Relaxed structures: Fm-3m RbCl(100) on P63/mmc MoSe2(0001)

5 cells of RbCl(100) on 12 of MoSe2(0001), with [001] along [11-20]; the film is strained by +5.0% and +1.0% in the plane and −0.5% along its normal. The learned potential PET-MAD placed the film on the substrate, for up to three pairs of terminations. DFT then relaxed up to 6 Å on each side of the interface, with the rest of the substrate held and the rest of the film rigid, and the same atoms of each slab alone.

The interface (30 Cl, 48 Mo, 30 Rb and 96 Se atoms), relaxed in r2SCAN+rVV10:
204
Lattice="6.6199 0 0 -3.31 17.1991 0 0 0 56" pbc="T T F"
Se 1.66 0.955 6.621
Se 4.97 0.955 6.621
Se 0.005 3.822 6.621
Se 3.315 3.822 6.621
Se 1.66 6.688 6.621
Se 4.97 6.688 6.621
Se 0.005 9.555 6.621
Se 3.315 9.555 6.621
Se -1.65 12.421 6.621
Se 1.66 12.421 6.621
Se 0.005 15.288 6.621
Se 3.315 15.288 6.621
Mo 0.003 1.91 8.276
Mo 3.313 1.91 8.276
Mo 1.658 4.777 8.276
Mo 4.968 4.777 8.276
Mo 0.003 7.643 8.276
Mo 3.313 7.643 8.276
Mo -1.652 10.51 8.276
Mo 1.658 10.51 8.276
Mo 0.003 13.376 8.276
Mo 3.313 13.376 8.276
Mo -1.652 16.243 8.276
Mo 1.658 16.243 8.276
Se 1.657 0.954 9.925
Se 4.967 0.954 9.925
Se 0.002 3.82 9.925
Se 3.312 3.82 9.925
Se 1.657 6.687 9.925
Se 4.967 6.687 9.925
Se 0.002 9.553 9.925
Se 3.312 9.553 9.925
Se -1.653 12.42 9.925
Se 1.657 12.42 9.925
Se 0.002 15.286 9.925
Se 3.312 15.286 9.925
Se 0 1.911 13.21
Se 3.31 1.911 13.21
Se 1.655 4.777 13.21
Se 4.965 4.777 13.21
Se 0 7.644 13.21
Se 3.31 7.644 13.21
Se -1.655 10.511 13.21
Se 1.655 10.511 13.21
Se 0 13.377 13.21
Se 3.31 13.377 13.21
Se -1.655 16.244 13.21
Se 1.655 16.244 13.21
Mo 1.655 0.956 14.869
Mo 4.965 0.956 14.869
Mo 0 3.822 14.869
Mo 3.31 3.822 14.869
Mo 1.655 6.689 14.869
Mo 4.965 6.689 14.869
Mo 0 9.555 14.869
Mo 3.31 9.555 14.869
Mo -1.655 12.422 14.869
Mo 1.655 12.422 14.869
Mo 0 15.288 14.869
Mo 3.31 15.288 14.869
Se 0 1.911 16.528
Se 3.31 1.911 16.528
Se 1.655 4.777 16.528
Se 4.965 4.777 16.528
Se 0 7.644 16.528
Se 3.31 7.644 16.528
Se -1.655 10.511 16.528
Se 1.655 10.511 16.528
Se 0 13.377 16.528
Se 3.31 13.377 16.528
Se -1.655 16.244 16.528
Se 1.655 16.244 16.528
Se 1.655 0.956 19.773
Se 4.965 0.956 19.773
Se 0 3.822 19.773
Se 3.31 3.822 19.773
Se 1.655 6.689 19.773
Se 4.965 6.689 19.773
Se 0 9.555 19.773
Se 3.31 9.555 19.773
Se -1.655 12.422 19.773
Se 1.655 12.422 19.773
Se 0 15.288 19.773
Se 3.31 15.288 19.773
Mo 0 1.911 21.432
Mo 3.31 1.911 21.432
Mo 1.655 4.777 21.432
Mo 4.965 4.777 21.432
Mo 0 7.644 21.432
Mo 3.31 7.644 21.432
Mo -1.655 10.511 21.432
Mo 1.655 10.511 21.432
Mo 0 13.377 21.432
Mo 3.31 13.377 21.432
Mo -1.655 16.244 21.432
Mo 1.655 16.244 21.432
Se 1.655 0.956 23.091
Se 4.965 0.956 23.091
Se 0 3.822 23.091
Se 3.31 3.822 23.091
Se 1.655 6.689 23.091
Se 4.965 6.689 23.091
Se 0 9.555 23.091
Se 3.31 9.555 23.091
Se -1.655 12.422 23.091
Se 1.655 12.422 23.091
Se 0 15.288 23.091
Se 3.31 15.288 23.091
Se -1.666 10.505 26.326
Se 1.651 10.504 26.326
Se -0.007 13.385 26.308
Se 3.303 13.391 26.322
Se -1.664 16.263 26.34
Se 1.649 16.263 26.339
Se -0.007 1.927 26.373
Se 3.303 1.927 26.371
Se 1.649 4.775 26.387
Se 4.956 4.776 26.388
Se -0.008 7.63 26.355
Se 3.303 7.636 26.365
Mo 1.65 0.957 28.02
Mo 4.955 0.957 28.019
Mo -0.008 3.828 28.044
Mo 3.302 3.823 28.048
Mo 1.644 6.695 28.029
Mo 4.96 6.696 28.029
Mo -0.008 9.56 27.984
Mo 3.302 9.565 28
Mo -1.656 12.427 27.969
Mo 1.641 12.427 27.968
Mo -0.007 15.286 27.98
Mo 3.302 15.297 27.992
Se -1.658 10.53 29.641
Se 1.642 10.53 29.641
Se -0.007 13.375 29.629
Se 3.303 13.373 29.621
Se -0.007 1.898 29.682
Se 3.303 1.898 29.688
Se 1.649 4.79 29.703
Se 4.955 4.79 29.703
Se -0.007 7.674 29.672
Se 3.303 7.672 29.671
Se -1.656 16.227 29.655
Se 1.641 16.227 29.656
Cl 3.253 10.089 33.039
Cl 3.253 17.017 33.04
Rb -0.06 3.265 33.077
Cl 3.25 3.262 33.064
Cl -0.064 6.63 33.097
Rb 3.248 6.629 33.12
Rb -0.057 10.08 33.052
Cl -0.066 13.57 33.142
Rb -0.057 17.013 33.059
Rb 3.246 13.561 33.171
Cl -0.067 3.228 36.311
Rb 3.244 3.224 36.322
Rb -0.068 6.667 36.339
Cl 3.241 6.669 36.329
Cl -0.067 10.103 36.295
Rb 3.243 10.1 36.311
Cl -0.065 16.998 36.3
Rb 3.245 16.998 36.313
Rb -0.066 13.546 36.355
Cl 3.243 13.549 36.352
Rb -0.062 3.233 39.582
Cl 3.248 3.233 39.582
Cl -0.062 6.672 39.582
Rb 3.248 6.672 39.582
Rb -0.062 10.112 39.582
Cl 3.248 10.112 39.582
Cl -0.062 13.552 39.582
Rb 3.248 13.552 39.582
Rb -0.062 16.992 39.582
Cl 3.248 16.992 39.582
Cl -0.062 3.233 42.841
Rb 3.248 3.233 42.841
Rb -0.062 6.672 42.841
Cl 3.248 6.672 42.841
Cl -0.062 10.112 42.841
Rb 3.248 10.112 42.841
Rb -0.062 13.552 42.841
Cl 3.248 13.552 42.841
Cl -0.062 16.992 42.841
Rb 3.248 16.992 42.841
Rb -0.05 3.242 46.107
Cl 3.243 3.231 46.112
Cl -0.067 6.67 46.112
Rb 3.259 6.682 46.107
Rb -0.05 10.121 46.107
Cl 3.243 10.11 46.112
Cl -0.067 13.55 46.112
Rb 3.259 13.561 46.107
Rb -0.05 17.001 46.107
Cl 3.243 16.99 46.112
Rb 3.249 3.233 49.349
Rb -0.061 6.673 49.349
Rb 3.249 10.113 49.349
Rb -0.061 13.553 49.349
Rb 3.249 16.992 49.349
Cl -0.062 3.231 49.355
Cl 3.248 6.671 49.355
Cl -0.062 10.11 49.355
Cl 3.248 13.55 49.355
Cl -0.062 16.99 49.355

The strained slab of Fm-3m RbCl(100) alone (30 Cl and 30 Rb atoms), relaxed in r2SCAN+rVV10:
60
Lattice="6.6199 0 0 -3.31 17.1991 0 0 0 30.24" pbc="T T F"
Rb -0.051 3.242 6.987
Cl 3.26 3.25 6.978
Cl -0.05 6.689 6.979
Rb 3.261 6.683 6.984
Rb -0.056 10.128 6.994
Cl 3.254 10.136 6.976
Cl -0.053 13.572 6.981
Rb 3.256 13.565 6.987
Rb -0.054 17.014 6.986
Cl 3.259 17.014 6.976
Cl -0.05 3.236 10.213
Rb 3.263 3.242 10.22
Rb -0.048 6.674 10.219
Cl 3.258 6.683 10.211
Cl -0.067 10.124 10.215
Rb 3.261 10.13 10.216
Rb -0.048 13.561 10.22
Cl 3.258 13.555 10.213
Cl -0.052 17.001 10.212
Rb 3.256 16.995 10.215
Rb -0.06 3.234 13.491
Cl 3.25 3.234 13.491
Cl -0.06 6.673 13.491
Rb 3.25 6.673 13.491
Rb -0.06 10.113 13.491
Cl 3.25 10.113 13.491
Cl -0.06 13.553 13.491
Rb 3.25 13.553 13.491
Rb -0.06 16.993 13.491
Cl 3.25 16.993 13.491
Cl -0.06 3.234 16.75
Rb 3.25 3.234 16.75
Rb -0.06 6.673 16.75
Cl 3.25 6.673 16.75
Cl -0.06 10.113 16.75
Rb 3.25 10.113 16.75
Rb -0.06 13.553 16.75
Cl 3.25 13.553 16.75
Cl -0.06 16.993 16.75
Rb 3.25 16.993 16.75
Rb -0.048 3.243 20.016
Cl 3.245 3.232 20.022
Cl -0.064 6.671 20.022
Rb 3.262 6.683 20.016
Rb -0.048 10.123 20.016
Cl 3.245 10.111 20.022
Cl -0.064 13.551 20.022
Rb 3.262 13.562 20.016
Rb -0.048 17.002 20.016
Cl 3.245 16.991 20.022
Cl -0.06 3.232 23.264
Rb 3.251 3.234 23.258
Rb -0.059 6.674 23.258
Cl 3.25 6.672 23.264
Cl -0.06 10.111 23.264
Rb 3.251 10.114 23.258
Rb -0.059 13.554 23.258
Cl 3.25 13.551 23.264
Cl -0.06 16.991 23.264
Rb 3.251 16.994 23.258
